Relaxed point defects in Na2Zn3O4 (C2/c)

Each is one defect in a periodic cell, named by the atoms that it adds and removes. Nearby atoms may have rearranged, and its site needn't be the most stable one. Unless it was free, the lattice is the bulk crystal's, which may come from another functional.

Zn in place of one O atom (Na20O39Zn31, charge +3, atomic moments summing to 0.7 μB), loosely relaxed in r2SCAN:
90
Lattice="8.9465 2.7932 -5.438 7.3098 -8.3795 -0.032 -5.6731 -8.3795 -5.3741" pbc="T T T"
Na 8.447 -11.631 -10.633
O 7.234 -9.289 -9.503
Zn 2.949 -5.663 -9.378
O 5.817 -6.391 -9.308
Na 10.645 -11.19 -8.953
Zn 7.127 -13.337 -8.588
Zn 7.201 -7.616 -8.571
Zn 5.564 -4.316 -8.6
O 9.031 -12.698 -8.504
O 9.088 -7.029 -8.451
Na 3.846 -8.875 -8.368
O 3.182 -12.346 -7.764
Na 7.954 -10.619 -7.788
O 10.412 -9.363 -7.8
Na 8.384 -5.027 -7.797
Zn 12.368 -9.307 -7.712
Na 0.727 -7.966 -7.742
O 3.206 -6.717 -7.694
Zn 5.072 -11.694 -7.568
Zn 5.028 -6.347 -7.28
O 5.182 -2.945 -7.307
O -2.141 -7.287 -6.938
O -0.69 -10.039 -6.779
Zn 9.329 -8.086 -6.753
Zn 2.013 -5.314 -6.761
Zn 9.401 -2.546 -6.771
O 6.538 -12.739 -6.726
Zn 2.016 -10.957 -6.724
O 4.924 -9.962 -6.743
O 6.593 -7.205 -6.68
O 13.023 -8.087 -6.44
Zn -0.891 -6.133 -5.987
Zn -0.934 -11.711 -5.873
Zn 6.359 -8.949 -5.856
Zn 6.281 -3.609 -5.931
Na 3.195 -2.35 -5.89
Na 3.188 -13.447 -5.772
Zn 13.723 -6.339 -5.835
O 8.173 -3.873 -5.8
O 0.944 -12.435 -5.652
O 8.269 -9.505 -5.744
Na 3.048 -7.895 -5.713
O 0.959 -6.739 -5.743
Na 10.646 -5.043 -5.668
Na 10.478 0.57 -5.607
O 8.383 1.687 -5.647
Zn -2.859 -8.007 -5.36
Na 7.527 -11.519 -5.058
O 2.353 -9.941 -5.052
O 9.811 -7.15 -5.079
O 9.616 -1.51 -5.107
Na 7.456 -0.416 -5.063
Na 0.15 -8.779 -5.048
Na 7.569 -6.041 -5.018
O 2.401 -4.375 -5.041
O 2.63 -15.509 -4.933
Zn 4.266 -10.492 -4.908
Zn 11.656 -7.935 -4.943
Zn 11.514 -2.038 -4.91
Zn 4.192 -5.041 -4.712
O 4.132 -12.267 -4.111
Zn 1.165 -11.231 -4.054
O -1.646 -6.714 -4.117
O 12.9 -6.663 -4.066
O 5.708 -4.041 -4.127
Zn 8.567 -2.973 -4.069
O 4.073 -1.304 -4.099
O 5.733 -9.524 -4.049
Zn 8.603 -8.569 -4.04
O 4.038 -6.805 -4.024
Zn 1.276 -5.791 -4.04
O 11.471 -3.755 -4.027
Zn -1.642 -4.842 -3.611
Zn 5.557 -2.266 -3.282
Zn 5.534 -7.803 -3.202
Na 9.792 -6.009 -3.08
O 7.413 -1.605 -3.085
Na 2.522 -8.85 -2.96
O 7.442 -7.169 -2.997
O 0.09 -4.341 -3.018
Na 2.391 -3.24 -2.968
Na 6.686 -5.091 -2.365
Na 6.592 -10.624 -2.317
O 1.498 -6.757 -2.331
O 1.584 -1.159 -2.269
Zn 3.512 -0.713 -2.316
Zn 3.409 -6.224 -2.205
O 4.618 -7.55 -1.421
Zn 7.729 -8.136 -1.323
O 3.395 -4.54 -1.308

Zn in place of one O atom (Na20O39Zn31, charge -1, atomic moments summing to 0.6 μB), relaxed in r2SCAN:
90
Lattice="8.9465 2.7932 -5.438 7.3098 -8.3795 -0.032 -5.6731 -8.3795 -5.3741" pbc="T T T"
Na 8.511 -11.595 -10.519
O 7.374 -9.547 -9.472
O 5.689 -6.81 -9.478
Zn 2.927 -5.711 -9.494
Na 10.833 -11.083 -9.273
Zn 7.177 -13.439 -8.601
Zn 7.147 -7.802 -8.643
O 9.064 -12.73 -8.528
O 9.027 -7.112 -8.469
Na 3.983 -8.935 -8.388
O 3.028 -6.946 -7.897
O 10.438 -9.491 -7.771
O 3.202 -12.438 -7.74
Zn 5.113 -11.8 -7.651
Na 8.192 -10.743 -7.739
Na 0.879 -7.983 -7.72
Na 8.267 -5.099 -7.746
Zn 4.948 -6.367 -7.563
Zn 12.411 -9.107 -7.548
Zn 5.051 -4.017 -7.454
O 6.518 -12.876 -6.788
Zn 9.329 -8.137 -6.772
O 6.495 -7.358 -6.805
O 12.182 -7.302 -6.786
Zn 2.131 -5.406 -6.807
Zn 9.32 -2.545 -6.784
Zn 2.081 -11.051 -6.696
O 4.9 -10.128 -6.726
O -0.775 -10.021 -6.718
O -2.413 -7.246 -6.673
O 6.797 -1.384 -6.674
Zn 13.638 -6.25 -5.988
Zn -0.956 -11.73 -5.865
Zn 6.321 -9.035 -5.898
Zn -0.924 -6.226 -5.899
Na 3.594 -13.655 -5.835
O 8.242 -9.62 -5.769
O 0.985 -6.784 -5.764
O 8.243 1.62 -5.807
Na 3.131 -7.902 -5.734
Na 10.514 -5.105 -5.747
O 8.242 -3.971 -5.74
Zn 6.402 -3.095 -5.748
Na 3.138 -2.283 -5.733
O 0.936 -12.415 -5.642
O 2.368 -15.55 -5.202
Na 7.352 -11.651 -5.068
O 9.653 -7.174 -5.082
Na 7.308 -6.019 -5.118
Zn 4.388 -5.07 -5.128
O 2.428 -4.391 -5.108
O 9.662 -1.594 -5.051
O 2.35 -9.952 -5.047
Na 0.037 -8.758 -5.016
Zn 4.243 -10.626 -4.87
Zn 11.564 -7.811 -4.947
Zn 11.541 -2.133 -4.928
Na 7.497 -0.292 -4.878
Zn -3.098 -7.767 -4.687
O 5.684 -9.552 -4.064
Zn 8.527 -8.619 -4.097
O -1.502 -6.767 -4.066
O 13.009 -6.757 -4.107
O 4.073 -6.702 -4.061
Zn 1.263 -5.784 -4.067
O 11.493 -3.896 -4.102
O 4.068 -12.348 -4.029
Zn 1.204 -11.252 -4.017
O 5.713 -3.958 -4.031
Zn 8.551 -3.029 -4.037
O 4.079 -1.129 -4
Zn 5.488 -7.802 -3.258
Zn 5.504 -2.223 -3.184
O 7.401 -7.202 -3.141
Na 9.615 -6.125 -3.084
Zn -1.856 -5.09 -3.089
O 0.116 -4.421 -3.084
Na 2.417 -3.265 -3.065
Na 2.401 -8.824 -3.008
O 7.435 -1.659 -3.015
O 1.538 -1.228 -2.371
O 1.519 -6.773 -2.333
Zn 3.429 -6.165 -2.258
Na 6.616 -5.202 -2.294
Na -0.829 -2.433 -2.309
Zn 3.422 -0.589 -2.152
Zn 7.701 -8.196 -1.444
O 4.809 -7.317 -1.423
O 3.322 -4.475 -1.324
Na 1.442 -2.316 -0.347

Zn in place of one Na atom (Na47O96Zn73, charge +1), relaxed in r2SCAN:
216
Lattice="-4.0365 8.3795 -10.7801 4.0365 8.3795 10.7801 14.6196 0 -0.0639" pbc="T T T"
Zn 10.177 8.157 -9.505
Zn 7.155 8.983 -8.712
O 1.764 6.79 -8.457
Na 3.963 7.903 -8.453
O 9.052 9.578 -8.542
Na 8.291 6.078 -7.844
O 10.484 7.203 -7.783
Na 0.889 8.847 -7.785
O 3.166 9.967 -7.768
Zn -2.205 7.725 -7.613
Zn 5.068 10.561 -7.632
O -0.767 6.663 -6.784
O 4.909 6.705 -6.766
Zn 9.373 8.67 -6.8
O -2.252 9.446 -6.783
O 6.56 9.538 -6.838
Zn 2.051 11.388 -6.763
Zn 2.034 5.81 -6.744
Zn 6.338 7.803 -6.069
Zn -0.976 4.965 -5.902
Zn -0.932 10.608 -5.936
O 8.289 7.259 -5.807
O 0.967 9.967 -5.758
Na 10.487 6.103 -5.738
Na 3.107 8.854 -5.738
Zn 10.236 11.87 -5.731
O 9.798 10.006 -5.372
O 9.632 4.019 -5.101
Na 7.409 5.106 -5.125
Na -0.016 7.961 -5.091
Na 7.428 10.682 -5.106
O 2.366 12.374 -5.055
O 2.391 6.779 -5.04
Zn 11.57 9.089 -5.033
Zn 4.314 6.215 -4.908
Zn 4.267 11.77 -4.912
O 11.283 12.739 -4.278
O 13.06 10.053 -4.165
O 12.951 4.514 -4.125
Zn 1.222 5.394 -4.054
O 5.88 7.258 -4.123
O 11.386 7.395 -4.115
O 4.091 10.036 -4.067
Zn 1.229 10.958 -4.06
O 5.725 12.842 -4.1
O 4.127 4.508 -4.04
Zn 8.141 7.889 -4.003
Zn 12.788 6.241 -3.286
Zn 12.809 11.759 -3.339
Zn 5.517 3.373 -3.235
Zn 5.504 8.966 -3.247
O 7.422 3.986 -3.086
O 0.099 6.794 -3.05
O 7.451 9.541 -3.103
Na 9.599 10.607 -3.109
O 0.097 12.381 -3.07
Na 9.622 5.064 -3.024
Na 2.296 7.904 -3.031
Na 2.36 13.488 -3.031
Na -0.723 3.283 -2.397
O 1.516 4.385 -2.352
Na -0.72 8.854 -2.389
O 1.524 9.971 -2.36
Na 6.591 11.612 -2.4
O 8.8 12.717 -2.416
Na -0.682 14.439 -2.375
Na 6.461 5.94 -2.322
O 8.799 7.115 -2.349
Zn 10.698 7.784 -2.279
Zn 10.68 13.291 -2.268
Zn 10.739 2.168 -2.244
Zn 3.424 4.98 -2.208
Zn 3.435 10.547 -2.212
O 12.154 12.269 -1.528
O 3.259 1.117 -1.357
O 12.162 1.076 -1.433
Zn 7.719 2.995 -1.386
O 4.881 3.927 -1.389
O 10.587 3.883 -1.376
O 12.134 6.697 -1.44
Zn 7.703 8.573 -1.352
O 4.895 9.482 -1.406
O 10.527 9.49 -1.386
Zn 0.404 11.385 -1.372
O 3.263 12.267 -1.357
Zn 7.695 14.161 -1.375
O 10.58 15.019 -1.415
O 4.862 15.064 -1.389
Zn 0.403 5.798 -1.346
O 3.25 6.705 -1.349
Zn 12.011 4.974 -0.57
Zn 11.991 10.554 -0.611
Zn 12.006 16.109 -0.588
Zn 4.693 2.195 -0.545
Zn 4.683 7.774 -0.516
Zn 4.694 13.342 -0.535
Na 8.821 0.468 -0.364
O 6.6 1.584 -0.386
O 13.924 4.373 -0.372
O 6.588 7.164 -0.359
O 13.896 9.973 -0.436
Na 8.832 11.608 -0.372
O 6.608 12.745 -0.38
O 13.921 15.534 -0.414
Na 1.523 3.252 -0.312
Na 8.828 6.056 -0.335
Na 1.519 8.845 -0.337
Na 1.529 14.422 -0.34
Na 13.085 2.303 0.232
Na 13.083 7.894 0.244
Na 13.07 13.463 0.207
O 0.708 1.193 0.344
O 8.011 3.997 0.31
Na 5.778 5.11 0.325
O 8.002 9.571 0.329
Na 5.76 10.705 0.309
O 0.699 12.37 0.329
O 8.01 15.164 0.306
Na 5.763 16.286 0.293
O 0.697 6.783 0.357
Zn 9.911 14.552 0.445
Zn 2.616 0.608 0.501
Zn 9.92 3.396 0.456
Zn 2.606 6.185 0.504
Zn 9.92 8.986 0.474
Zn 2.609 11.766 0.492
O 4.051 1.697 1.301
O 9.738 1.671 1.303
Zn 6.893 2.573 1.313
O 11.373 4.453 1.281
Zn 14.224 5.353 1.322
O 4.044 7.251 1.324
O 9.763 7.262 1.334
Zn 6.888 8.156 1.338
O 2.429 10.042 1.349
O 11.369 10.067 1.253
Zn 14.202 10.956 1.27
O 4.067 12.816 1.307
O 9.732 12.832 1.306
Zn 6.898 13.739 1.323
O 2.469 15.62 1.32
O 11.348 15.619 1.26
O 2.374 4.476 1.392
Zn 11.189 6.171 2.118
Zn 11.187 11.784 2.125
Zn 3.899 14.545 2.148
Zn 3.864 3.411 2.161
Zn 3.869 8.978 2.177
O 5.787 3.992 2.317
Na 8.012 5.107 2.347
O 13.123 6.762 2.279
Na 15.356 7.937 2.302
O 5.778 9.576 2.329
O 13.094 12.384 2.267
Na 15.325 13.493 2.308
Na 15.304 2.276 2.376
Na 8.018 10.692 2.355
Na 12.2 3.206 2.976
Na 4.956 6.04 3.008
O 7.205 7.165 3.032
Na 12.269 8.858 2.952
O 14.491 9.971 2.974
Na 4.969 11.641 3.014
O 7.192 12.761 3.032
O 14.508 4.317 3.189
Zn 9.12 7.754 3.177
Zn 1.79 10.563 3.196
Zn 9.098 13.347 3.156
Zn 1.812 4.976 3.258
O 8.959 3.901 4.021
O 3.303 3.957 4.023
Zn 13.346 5.896 4.008
O 10.605 6.69 3.984
Zn 6.077 8.592 4.026
O 3.214 9.475 4.02
O 8.946 9.473 4.025
Zn 13.39 11.402 3.976
O 10.541 12.29 3.974
O 1.576 6.709 4.065
O 1.62 12.279 4.056
Zn 10.367 4.987 4.843
Zn 10.368 10.569 4.831
Zn 3.046 7.753 4.876
O 12.331 4.372 5.019
Na 7.192 6.058 5.05
O 4.962 7.181 5.029
Na 14.5 8.868 5.012
O 12.279 9.975 4.981
O 4.975 12.753 5.048
Na 7.21 11.669 5.076
Na 4.195 5.129 5.719
O 13.658 6.811 5.719
Na 11.408 7.951 5.695
O 6.376 9.593 5.721
Na 4.136 10.689 5.689
Zn 15.578 11.786 5.833
Zn 15.563 6.209 5.85
Zn 8.28 8.981 5.867
Zn 12.516 5.409 6.721
O 17.012 7.224 6.666
O 8.113 7.257 6.724
Zn 5.267 8.174 6.727
O 9.728 10.043 6.679
O 15.426 10.06 6.688
Zn 12.566 10.953 6.684
Zn 16.855 8.969 7.502
Zn 9.536 6.179 7.552
O 11.443 6.795 7.716
Na 13.697 7.912 7.736
O 4.136 9.581 7.724
Na 6.361 10.704 7.756
O 5.559 7.17 8.417
Na 10.623 8.845 8.379
O 12.863 9.959 8.384
Zn 7.468 7.772 8.576
Zn 4.447 8.588 9.425

One O vacancy (Na48O95Zn72, charge +2), relaxed in r2SCAN:
215
Lattice="-4.0365 8.3795 -10.7801 4.0365 8.3795 10.7801 14.6196 0 -0.0639" pbc="T T T"
Zn 10.115 8.195 -9.524
Zn 7.137 8.99 -8.677
O 1.79 6.799 -8.453
Na 3.987 7.907 -8.46
O 9.066 9.607 -8.488
O 10.497 7.266 -7.759
Na 0.979 8.852 -7.783
O 3.168 9.966 -7.763
Zn -2.268 7.369 -7.642
Zn 5.082 10.574 -7.627
Zn 2.09 5.797 -6.754
O 4.88 6.704 -6.758
Zn 9.229 8.625 -6.791
O 6.547 9.506 -6.809
Zn 2.118 11.386 -6.761
O -0.747 6.785 -6.745
Zn 6.301 7.791 -5.963
Zn -0.966 4.992 -5.915
Na 10.38 6.04 -5.75
O 8.229 7.185 -5.8
Na 3.222 8.817 -5.747
O 0.979 9.945 -5.718
Zn -0.812 10.667 -5.655
Na 10.333 11.759 -5.715
O 9.624 3.993 -5.105
Na 7.367 5.116 -5.091
Na 0.226 7.874 -5.053
O 9.692 9.618 -5.134
Na 7.325 10.757 -5.094
O 2.346 12.384 -5.067
O 2.356 6.788 -5.049
Zn 4.26 6.185 -4.896
Zn 4.263 11.779 -4.893
Zn 11.388 8.941 -4.583
O 12.918 9.971 -4.196
O 13.012 4.465 -4.146
Zn 1.239 5.358 -4.05
O 5.712 7.273 -4.107
Zn 8.421 8.122 -4.079
O 5.697 12.845 -4.091
O 11.394 12.851 -4.099
O 4.08 4.467 -4.05
O 11.319 7.147 -4.049
O 4.041 10.06 -4.038
Zn 1.398 10.953 -4.014
Zn 12.795 11.779 -3.278
Zn 5.503 3.371 -3.23
Zn 12.834 6.159 -3.248
Zn 5.488 8.979 -3.234
O 7.406 3.992 -3.082
Na 9.615 5.09 -3.065
O 7.414 9.578 -3.11
O 0.08 12.3 -3.123
Na 2.376 13.534 -3.05
O 0.115 6.78 -3.048
Na 2.369 7.894 -3.011
Na 9.543 10.691 -3.022
Na -0.717 3.254 -2.383
O 1.518 4.367 -2.362
Na 6.536 6.024 -2.396
O 8.783 7.154 -2.387
Na -0.68 8.822 -2.37
Na 6.579 11.635 -2.397
O 8.811 12.762 -2.401
Na -0.698 14.426 -2.407
Zn 10.729 2.183 -2.259
O 1.538 9.945 -2.334
Zn 10.721 13.347 -2.258
Zn 3.428 4.958 -2.2
Zn 3.448 10.563 -2.15
Zn 10.685 7.669 -2.149
O 12.151 12.244 -1.453
O 12.168 1.109 -1.438
Zn 7.7 2.998 -1.389
O 4.857 3.879 -1.382
O 10.559 3.902 -1.39
O 12.193 6.688 -1.41
Zn 7.677 8.588 -1.383
O 4.897 9.489 -1.384
O 10.566 9.459 -1.432
Zn 0.401 11.368 -1.369
Zn 7.703 14.187 -1.396
O 4.861 15.077 -1.391
O 10.574 15.062 -1.392
O 3.235 1.105 -1.342
Zn 0.413 5.783 -1.346
O 3.261 6.678 -1.34
O 3.232 12.299 -1.348
Zn 12.001 4.959 -0.572
Zn 11.991 10.528 -0.589
Zn 12.004 16.145 -0.597
Zn 4.688 2.151 -0.53
Zn 4.68 7.768 -0.519
Zn 4.692 13.351 -0.543
Na 8.833 0.476 -0.374
O 6.596 1.576 -0.372
Na 1.553 3.233 -0.373
O 13.913 4.362 -0.409
Na 8.777 6.05 -0.355
O 6.587 7.164 -0.376
O 13.904 9.948 -0.437
O 6.602 12.763 -0.386
O 13.913 15.538 -0.406
Na 1.536 8.831 -0.305
Na 8.809 11.676 -0.349
Na 1.521 14.413 -0.347
Na 13.015 2.339 0.242
Na 13.019 13.476 0.22
O 7.988 3.991 0.321
Na 5.765 5.097 0.289
Na 13.092 7.909 0.266
O 7.999 9.598 0.292
Na 5.77 10.717 0.311
O 0.667 12.366 0.317
O 8.015 15.173 0.302
Na 5.804 16.271 0.278
O 0.703 1.191 0.356
Zn 9.905 3.405 0.444
O 0.692 6.783 0.351
Zn 9.901 8.991 0.444
Zn 9.923 14.582 0.447
Zn 2.604 0.584 0.493
Zn 2.597 6.176 0.505
Zn 2.588 11.8 0.51
O 4.03 1.638 1.336
O 9.741 1.683 1.314
Zn 6.895 2.578 1.317
O 11.341 4.469 1.272
Zn 14.166 5.387 1.278
O 4.008 7.281 1.314
O 9.723 7.267 1.298
Zn 6.89 8.172 1.311
O 11.349 10.043 1.256
Zn 14.18 10.924 1.267
O 4.064 12.831 1.311
O 9.752 12.87 1.319
Zn 6.928 13.74 1.31
O 2.482 15.593 1.323
O 11.38 15.649 1.27
O 2.406 4.443 1.357
O 2.413 10.077 1.36
Zn 3.86 3.38 2.147
Zn 11.167 6.201 2.104
Zn 11.163 11.754 2.12
Zn 3.969 14.569 2.117
Na 15.273 2.463 2.168
Zn 3.853 9.007 2.172
O 5.743 3.992 2.347
Na 8.038 5.125 2.341
O 13.074 6.806 2.278
Na 15.343 7.924 2.323
O 5.774 9.579 2.315
Na 8.002 10.689 2.339
O 13.063 12.374 2.272
Na 15.138 13.392 2.278
Na 5.018 6.122 2.946
Na 12.219 3.277 2.966
O 14.442 4.388 2.987
O 7.186 7.172 3.005
Na 12.247 8.848 2.963
O 14.497 9.988 2.986
Na 4.96 11.633 3.006
O 7.198 12.752 3.013
Na 12.122 14.38 2.978
Zn 1.729 4.99 3.163
Zn 9.094 7.779 3.151
Zn 1.782 10.608 3.208
Zn 9.1 13.351 3.168
O 3.012 3.707 3.975
O 8.913 3.897 4.031
Zn 13.335 5.831 3.979
O 10.534 6.705 3.962
Zn 6.079 8.601 4.016
O 3.213 9.525 4.02
O 8.915 9.493 4.019
Zn 13.349 11.38 3.982
O 10.548 12.29 3.976
O 1.606 12.366 4.026
O 1.65 6.676 4.053
Zn 10.341 5.001 4.833
Zn 10.354 10.563 4.834
Zn 3.056 7.796 4.864
O 12.244 4.393 4.994
Na 7.19 6.068 5.035
O 4.961 7.168 5.007
Na 14.491 8.865 5.021
O 12.261 9.962 4.986
Na 7.217 11.628 5.042
O 4.964 12.79 5.007
Na 4.093 5.12 5.632
O 13.68 6.79 5.681
Na 11.428 7.92 5.658
O 6.366 9.581 5.714
Na 4.144 10.718 5.702
Zn 15.588 6.209 5.835
Zn 15.584 11.806 5.818
Zn 8.276 8.969 5.865
O 17.033 7.27 6.643
Zn 12.536 5.39 6.688
O 8.093 7.25 6.728
Zn 5.25 8.159 6.713
O 9.713 10.042 6.678
O 15.423 10.083 6.677
Zn 12.551 10.951 6.686
Zn 9.542 6.193 7.541
Zn 16.856 9.002 7.488
O 11.447 6.799 7.688
Na 13.685 7.905 7.715
O 4.149 9.581 7.727
Na 6.384 10.684 7.737
O 5.542 7.166 8.416
Na 10.628 8.842 8.363
O 12.854 9.965 8.386
Zn 7.457 7.767 8.575
Zn 4.439 8.587 9.42

One interstitial Na atom (Na49O96Zn72, charge +1), relaxed in r2SCAN:
217
Lattice="-4.0365 8.3795 -10.7801 4.0365 8.3795 10.7801 14.6196 0 -0.0639" pbc="T T T"
Zn 10.172 8.158 -9.491
Zn 7.176 8.952 -8.625
O 1.751 6.808 -8.452
O 9.07 9.596 -8.482
Na 3.972 7.924 -8.435
Na 8.233 6.047 -7.8
O 10.465 7.184 -7.784
Na 0.917 8.85 -7.782
O 3.148 10.004 -7.778
Zn -2.243 7.782 -7.572
Zn 5.072 10.493 -7.584
Zn 2.047 5.816 -6.751
O -0.796 6.721 -6.756
Zn 9.347 8.589 -6.779
O 6.531 9.456 -6.786
Zn 2.065 11.42 -6.785
O 4.885 6.722 -6.742
O -2.41 9.512 -6.721
Zn -0.982 4.995 -5.908
Zn 6.34 7.754 -5.904
Zn -0.975 10.573 -5.883
Na 10.476 6.054 -5.765
O 8.251 7.158 -5.764
O 0.93 9.99 -5.772
Na 10.483 11.639 -5.76
Na 3.137 8.859 -5.725
O 9.644 3.997 -5.083
Na 7.381 5.122 -5.084
Na 0.111 7.931 -5.068
O 9.644 9.584 -5.082
Na 7.424 10.683 -5.108
O 2.353 12.377 -5.078
O 2.332 6.804 -5.042
Zn 4.243 6.206 -4.903
Zn 11.554 8.996 -4.946
Zn 4.257 11.754 -4.86
O 4.066 4.461 -4.092
O 13.001 4.479 -4.119
Zn 1.194 5.388 -4.066
O 5.697 7.234 -4.052
O 11.39 7.272 -4.087
Zn 8.533 8.159 -4.07
O 12.985 10.072 -4.117
Zn 1.241 10.962 -4.064
O 11.382 12.863 -4.083
O 4.066 10.026 -4.029
O 5.688 12.837 -4.033
Zn 5.504 3.384 -3.269
Zn 12.814 6.196 -3.259
Zn 12.823 11.796 -3.262
Zn 5.517 8.971 -3.216
O 7.411 3.995 -3.067
Na 9.638 5.117 -3.107
O 7.424 9.569 -3.064
Na 9.656 10.714 -3.059
O 0.12 12.384 -3.061
Na 2.365 13.51 -3.061
O 0.102 6.811 -3.042
Na 2.372 7.893 -2.986
Na -0.715 3.258 -2.375
O 1.484 4.386 -2.361
O 8.845 7.165 -2.371
Na -0.71 8.879 -2.382
O 1.515 9.976 -2.36
Na 6.619 11.63 -2.384
O 8.835 12.772 -2.377
Na -0.714 14.439 -2.37
Zn 10.738 2.189 -2.256
Zn 3.393 4.966 -2.286
Na 6.574 6.01 -2.303
Zn 10.756 7.806 -2.264
Zn 3.425 10.576 -2.195
Zn 10.744 13.376 -2.232
O 4.801 3.832 -1.456
O 3.238 1.086 -1.355
O 12.176 1.133 -1.418
Zn 7.7 3.039 -1.358
O 10.592 3.929 -1.395
Zn 0.375 5.801 -1.365
O 12.15 6.697 -1.402
Zn 7.73 8.557 -1.367
O 4.855 9.502 -1.371
O 10.578 9.506 -1.381
Zn 0.407 11.417 -1.357
O 3.25 12.304 -1.35
O 12.189 12.316 -1.416
Zn 7.712 14.199 -1.387
O 4.878 15.107 -1.392
O 10.557 15.101 -1.383
O 3.297 6.622 -1.287
Zn 12.005 10.593 -0.566
Zn 12.005 16.16 -0.572
Zn 4.691 2.129 -0.549
Zn 12.028 4.974 -0.536
Na 9.21 5.959 -0.471
Zn 4.682 7.803 -0.505
Zn 4.691 13.384 -0.544
Na 8.835 0.471 -0.362
O 6.612 1.623 -0.361
O 13.922 4.384 -0.379
O 13.913 9.995 -0.413
Na 8.84 11.674 -0.358
O 6.602 12.785 -0.381
O 13.917 15.567 -0.419
Na 1.553 3.274 -0.306
O 6.576 7.199 -0.314
Na 1.459 8.941 -0.319
Na 1.529 14.429 -0.343
Na 13.148 2.29 0.248
Na 13.08 7.952 0.243
O 0.695 1.215 0.346
Na 4.683 5.067 0.304
O 0.618 6.863 0.322
O 8.026 9.628 0.301
Na 5.737 10.762 0.293
O 0.705 12.392 0.349
Na 13.084 13.527 0.274
O 8.012 15.188 0.317
Na 5.795 16.294 0.3
Zn 10 3.275 0.383
O 8.123 4.016 0.361
Zn 2.591 0.575 0.481
Zn 9.925 8.999 0.458
Zn 2.614 11.8 0.504
Zn 9.922 14.583 0.467
Zn 2.463 6.349 0.551
O 9.778 1.646 1.338
O 4.018 1.659 1.304
Zn 6.901 2.659 1.318
O 2.528 4.548 1.335
O 11.261 4.546 1.308
Zn 14.212 5.4 1.294
Na 6.914 5.649 1.281
O 4.02 7.259 1.345
O 9.776 7.256 1.304
Zn 6.899 8.32 1.323
O 11.361 10.067 1.278
Zn 14.206 10.988 1.288
O 4.059 12.867 1.308
O 9.741 12.864 1.333
Zn 6.899 13.767 1.322
O 11.387 15.625 1.278
O 2.44 10.071 1.359
O 2.415 15.628 1.36
Zn 11.328 6.339 2.106
Zn 11.185 11.794 2.135
Zn 3.876 9.005 2.183
Zn 3.877 14.585 2.176
Na 15.277 2.294 2.328
Zn 3.804 3.29 2.261
O 5.691 4.024 2.267
O 13.172 6.857 2.327
Na 15.325 7.962 2.34
O 5.778 9.63 2.344
Na 8.062 10.758 2.34
O 13.092 12.39 2.292
Na 15.34 13.519 2.307
Na 9.093 5.05 2.355
O 7.2 7.174 2.947
Na 12.249 3.281 2.957
O 14.506 4.388 2.967
Na 12.338 8.935 2.956
O 14.505 9.997 2.991
Na 4.96 11.671 2.999
O 7.194 12.781 3.022
Na 4.714 5.991 3.107
Zn 9.1 7.787 3.148
Zn 1.787 4.993 3.185
Zn 1.795 10.592 3.202
Zn 9.105 13.381 3.181
O 10.479 6.602 3.934
O 3.211 3.93 4.038
Zn 13.428 5.796 4.012
Zn 6.075 8.57 4.017
O 3.224 9.509 4.022
O 8.934 9.487 4.013
Zn 13.392 11.412 3.997
O 10.538 12.29 3.988
O 9.011 3.81 4.112
O 1.63 6.711 4.052
O 1.613 12.309 4.062
Zn 10.368 10.565 4.835
Zn 10.409 4.951 4.945
Zn 3.051 7.802 4.892
O 12.318 4.378 5.011
Na 7.238 6.013 4.953
O 4.963 7.174 5.02
Na 14.503 8.865 5.024
O 12.279 9.967 4.997
Na 7.188 11.634 5.026
O 4.964 12.772 5.022
Na 11.423 7.886 5.616
Na 4.142 5.131 5.734
O 13.693 6.808 5.689
O 6.378 9.578 5.712
Na 4.145 10.716 5.697
Zn 15.605 6.205 5.846
Zn 15.599 11.785 5.843
Zn 8.28 8.969 5.866
Zn 12.605 5.387 6.71
O 8.1 7.233 6.7
O 17.04 7.272 6.661
Zn 5.268 8.167 6.719
O 9.725 10.035 6.672
O 15.427 10.061 6.693
Zn 12.557 10.955 6.699
Zn 9.555 6.207 7.549
Zn 16.867 8.995 7.519
O 11.465 6.807 7.683
Na 13.688 7.93 7.709
O 4.155 9.589 7.726
Na 6.382 10.704 7.75
O 5.548 7.167 8.413
Na 10.645 8.867 8.373
O 12.867 9.99 8.411
Zn 7.459 7.755 8.551
Zn 4.451 8.595 9.423
